Relaxed structures from a DFT study of an interstitial N2 molecule in amorphous In-Ga oxide (In:Ga = 3:1)

They can include metastable forms and reference structures, such as a clean host or a free molecule. Learned potentials proposed many of the starting structures, and made any amorphous part.

A periodic cell (Ga18In54N2O108), relaxed in r2SCAN:
182
Lattice="13.272 0 0 0 13.272 0 0 0 13.272" pbc="T T T"
O 8.655 7.334 0.032
O 5.875 2.362 0.22
O 8.671 4.741 0.348
O 9.22 9.849 0.278
O 5.188 12.891 0.278
O 3.262 2.274 0.401
O 3.691 5.176 0.353
O 11.429 2.75 0.502
O 1.117 6.948 0.496
O 5.867 7.284 0.842
O 3.529 10.42 0.769
In 12.147 0.557 0.871
Ga 12.727 10.692 0.953
In 9.53 11.764 0.995
Ga 7.415 6.143 1.068
In 12.764 4.208 1.195
O 6.344 10.364 1.244
In 6.982 0.777 1.3
O 11.326 5.784 1.267
In 12.561 7.573 1.316
In 4.723 3.696 1.478
In 9.668 2.845 1.588
O 1.532 3.989 1.613
Ga 9.105 8.612 1.647
O 6.49 4.71 1.95
In 4.931 8.931 1.944
In 2.027 1.873 2.034
O 11.36 11.347 2.006
In 4.183 12.081 1.968
In 2.329 5.995 2.069
O 0.056 9.445 2.187
O 10.814 8.215 2.331
O 0.268 0.774 2.448
O 10.673 1.085 2.486
O 8.442 6.924 2.544
O 3.171 7.932 2.624
O 8.374 12.363 2.639
O 8.014 2.008 2.712
Ga 10.152 6.077 2.69
O 5.769 0.039 2.904
O 9.402 4.393 3.022
O 2.898 0.098 3.071
O 3.737 2.765 3.057
O 12.264 3.716 3.111
O 0.49 6.67 3.12
O 8.297 9.418 3.166
In 6.923 11.039 3.317
O 3.849 5.366 3.454
O 4.83 10.703 3.469
In 7.468 3.864 3.623
O 5.904 8.021 3.696
In 1.501 8.689 3.73
In 11.604 10.074 3.674
In 12.139 1.835 3.888
O 2.012 10.762 3.906
In 9.107 0.454 4.014
In 1.045 12.681 4.044
In 4.761 1.298 4.224
Ga 7.688 7.915 4.178
In 12.89 5.144 4.423
O 10.86 6.19 4.434
Ga 3.536 3.949 4.664
In 4.408 7.003 4.687
O 5.887 3.17 4.791
O 12.514 11.774 4.769
O 1.595 4.344 4.934
O 0.449 1.137 5.047
O 7.873 6.13 5.142
O 13.101 9.099 5.066
O 10.391 9.304 5.145
In 3.616 11.343 5.134
O 10.741 1.048 5.197
O 7.708 1.036 5.448
O 9.699 11.957 5.429
Ga 9.56 5.344 5.523
O 2.57 7.726 5.47
O 3.297 2.297 5.594
O 7.093 11.066 5.583
O 9.037 3.613 5.652
O 4.652 13.093 5.768
O 12.206 3.528 5.894
In 11.506 7.78 5.948
O 7.955 8.665 5.929
Ga 9.021 10.304 6.001
Ga 11.307 12.616 6.109
In 1.066 2.648 6.238
O 3.9 5.206 6.159
O 13.056 6.346 6.215
Ga 0.252 10.55 6.208
O 1.644 11.877 6.234
In 1.865 5.847 6.466
O 5.488 7.434 6.534
O 4.251 10.039 6.532
In 6.684 12.918 6.497
In 7.232 2.84 6.563
Ga 7.026 6.448 6.826
In 6.216 9.436 6.841
In 10.432 2.339 6.853
O 10.34 6.102 7.038
O 12.178 11.284 7.284
In 3.891 1.35 7.431
O 6.533 4.694 7.367
In 2.974 8.735 7.43
O 11.422 0.576 7.563
In 12.224 4.915 7.635
O 5.957 1.535 7.651
O 0.984 4.204 7.748
O 1.085 9.641 7.706
Ga 4.723 4.709 7.784
O 1.725 1.388 7.875
O 11.375 8.533 7.942
O 9.33 10.428 7.903
O 8.644 2.313 8.141
O 1.935 6.987 8.176
In 1.556 12.573 8.175
O 3.693 3.297 8.301
O 7.79 7.075 8.373
O 11.107 3.453 8.494
Ga 11.15 10.358 8.535
O 7.059 12.542 8.492
O 3.593 12.76 8.534
In 0.133 8.092 8.825
O 6.003 10.111 8.812
In 9.876 7.117 8.902
O 12.171 6.345 9.236
In 1.828 3.08 9.345
O 4.885 5.836 9.258
O 3.723 8.562 9.389
In 7.186 1.34 9.466
In 5.233 12.015 9.515
In 11.685 0.404 9.562
In 8.635 11.563 9.568
O 10.806 11.725 9.824
In 9.62 3.541 9.88
In 3.031 6.608 9.981
O 0.416 12.52 9.963
In 6.862 6.108 10.076
O 12.381 9.561 10.076
O 0.02 1.929 10.153
N 5.216 3.246 10.237
Ga 5.263 9.109 10.184
O 8.977 5.721 10.381
O 8.517 0.129 10.525
O 7.718 3.12 10.579
O 1.963 4.849 10.61
O 9.821 8.533 10.58
O 5.598 0.473 10.673
O 1.032 7.462 10.713
O 10.584 1.655 10.885
O 6.45 7.986 11.009
O 2.676 2.167 11.095
N 4.697 3.654 11.113
In 13.064 5.763 11.056
O 11.123 4.458 11.235
O 7.622 10.648 11.153
O 4.835 10.69 11.282
In 0.004 10.978 11.337
In 1.271 0.643 11.438
Ga 11.426 8.676 11.45
O 1.876 10.108 11.671
In 12.173 2.733 11.78
O 3.739 7.399 11.886
In 8.192 8.823 11.897
O 2.901 12.797 11.998
Ga 9.309 0.657 12.068
O 6.329 5.401 12.093
In 4.365 1.088 12.247
O 11.728 7.043 12.216
Ga 3.292 11.063 12.339
In 9.989 5.821 12.395
In 1.913 8.236 12.444
In 7.335 3.523 12.549
O 0.223 4.346 12.499
In 2.264 3.815 12.55
In 6.454 11.42 12.7
Ga 4.935 6.394 12.816
O 12.359 9.547 12.799
O 0.347 1.585 12.996
O 10.653 12.985 12.96
O 8.645 1.976 13.205
O 0.088 12.058 13.188
O 7.969 12.757 13.217

A periodic cell (Ga18In54N2O108), relaxed in HSE06:
182
Lattice="13.272 0 0 0 13.272 0 0 0 13.272" pbc="T T T"
O 8.66 7.36 0.035
O 5.871 2.376 0.196
O 8.652 4.777 0.309
O 9.193 9.866 0.303
O 5.178 12.89 0.256
O 3.249 2.27 0.39
O 3.685 5.165 0.363
O 11.442 2.743 0.502
O 1.097 6.956 0.535
O 3.544 10.46 0.79
In 12.177 0.501 0.857
O 5.865 7.263 0.851
Ga 12.725 10.653 0.945
In 9.536 11.765 1.019
Ga 7.426 6.144 1.073
In 12.752 4.205 1.187
In 6.934 0.779 1.268
O 11.36 5.813 1.331
O 6.319 10.364 1.255
In 4.721 3.687 1.455
In 12.597 7.566 1.469
In 9.684 2.721 1.558
O 1.517 3.992 1.597
Ga 9.153 8.593 1.652
O 6.492 4.685 1.943
In 2.037 1.881 2.037
In 4.936 8.924 1.958
O 11.391 11.362 1.998
In 4.206 12.088 1.98
In 2.322 6.001 2.081
O 0.121 9.466 2.198
O 10.876 8.377 2.332
O 0.293 0.772 2.426
O 10.7 1.031 2.476
O 8.504 6.873 2.537
O 3.167 7.949 2.623
O 8.025 1.919 2.676
Ga 10.119 5.909 2.696
O 8.404 12.29 2.692
O 5.745 0.085 2.876
O 3.732 2.795 3.047
O 9.39 4.251 2.971
O 2.905 0.11 3.064
O 12.289 3.701 3.113
O 0.508 6.667 3.164
O 8.275 9.357 3.153
In 6.941 10.99 3.328
O 3.812 5.391 3.478
O 4.854 10.721 3.487
In 7.466 3.758 3.565
O 5.899 7.992 3.697
In 11.613 10.093 3.677
In 1.532 8.726 3.753
In 12.149 1.813 3.856
O 2.039 10.79 3.95
In 9.12 0.406 4.03
In 1.062 12.692 4.051
In 4.736 1.311 4.212
Ga 7.685 7.899 4.196
In 12.872 5.13 4.435
O 10.832 6.146 4.417
Ga 3.483 3.969 4.662
In 4.401 7.008 4.705
O 5.936 3.12 4.773
O 12.531 11.794 4.769
O 0.478 1.171 5.008
O 1.573 4.351 4.958
O 13.112 9.121 5.065
O 10.755 1.055 5.18
O 7.888 6.172 5.169
O 10.408 9.315 5.161
In 3.644 11.357 5.153
O 9.716 11.955 5.45
O 7.765 1.031 5.474
O 2.573 7.734 5.482
O 3.31 2.316 5.584
Ga 9.547 5.372 5.57
O 7.086 11.091 5.593
O 9.046 3.64 5.672
O 4.663 13.111 5.755
O 12.215 3.538 5.911
O 7.938 8.707 5.928
In 11.516 7.798 5.957
Ga 9.031 10.308 6.021
Ga 11.322 12.62 6.109
In 1.038 2.658 6.247
O 3.877 5.215 6.163
O 13.04 6.35 6.205
Ga 0.257 10.556 6.228
O 1.638 11.882 6.273
In 1.849 5.865 6.471
O 5.49 7.454 6.527
O 4.239 10.027 6.531
In 6.69 12.941 6.493
In 7.248 2.842 6.556
In 10.43 2.34 6.838
Ga 7.005 6.451 6.832
In 6.208 9.459 6.84
O 10.351 6.146 7.044
O 6.513 4.694 7.329
O 12.164 11.277 7.277
In 3.903 1.383 7.421
In 2.966 8.74 7.447
O 11.444 0.593 7.549
O 5.964 1.549 7.638
In 12.223 4.923 7.638
O 1.073 9.609 7.705
O 0.976 4.212 7.753
Ga 4.715 4.715 7.777
O 1.734 1.414 7.864
O 9.321 10.426 7.921
O 11.372 8.535 7.957
O 8.643 2.302 8.136
O 1.938 6.99 8.184
In 1.582 12.616 8.182
O 3.69 3.307 8.3
O 7.782 7.07 8.37
O 11.065 3.486 8.461
Ga 11.144 10.364 8.537
O 7.054 12.555 8.486
O 3.611 12.794 8.516
In 0.127 8.088 8.84
O 5.974 10.14 8.803
In 9.858 7.138 8.901
O 4.886 5.842 9.248
O 12.189 6.336 9.232
In 1.832 3.098 9.343
O 3.733 8.553 9.394
In 11.696 0.397 9.541
In 7.187 1.344 9.459
In 5.232 12.044 9.515
In 8.625 11.577 9.568
O 10.789 11.748 9.796
In 9.615 3.526 9.87
In 3.033 6.607 9.983
O 0.435 12.506 9.956
O 0.013 1.925 10.136
In 6.847 6.151 10.082
O 12.383 9.571 10.083
N 5.212 3.257 10.247
Ga 5.263 9.14 10.184
O 8.961 5.736 10.359
O 8.479 0.123 10.544
O 7.727 3.112 10.574
O 1.967 4.851 10.617
O 9.823 8.536 10.589
O 5.576 0.505 10.651
O 1.017 7.446 10.72
O 10.59 1.625 10.863
O 6.46 8.024 11.003
O 2.659 2.177 11.094
N 4.678 3.672 11.101
In 13.042 5.752 11.056
O 11.089 4.425 11.234
O 7.625 10.662 11.164
O 4.837 10.713 11.283
In 0.047 10.956 11.337
In 1.267 0.649 11.411
Ga 11.438 8.66 11.45
O 1.896 10.081 11.713
In 12.156 2.713 11.772
O 3.712 7.369 11.9
In 8.207 8.847 11.906
O 2.886 12.793 11.97
Ga 9.311 0.651 12.058
O 6.308 5.405 12.064
In 4.344 1.078 12.23
O 11.689 7.004 12.168
In 9.947 5.834 12.335
In 1.885 8.201 12.448
Ga 3.299 11.071 12.356
In 7.333 3.538 12.53
O 0.207 4.33 12.485
In 2.249 3.817 12.55
In 6.463 11.413 12.72
Ga 4.926 6.383 12.824
O 12.381 9.526 12.781
O 0.307 1.547 12.952
O 10.63 12.993 12.984
O 8.639 1.988 13.164
O 0.074 12.023 13.176
O 7.96 12.754 13.262
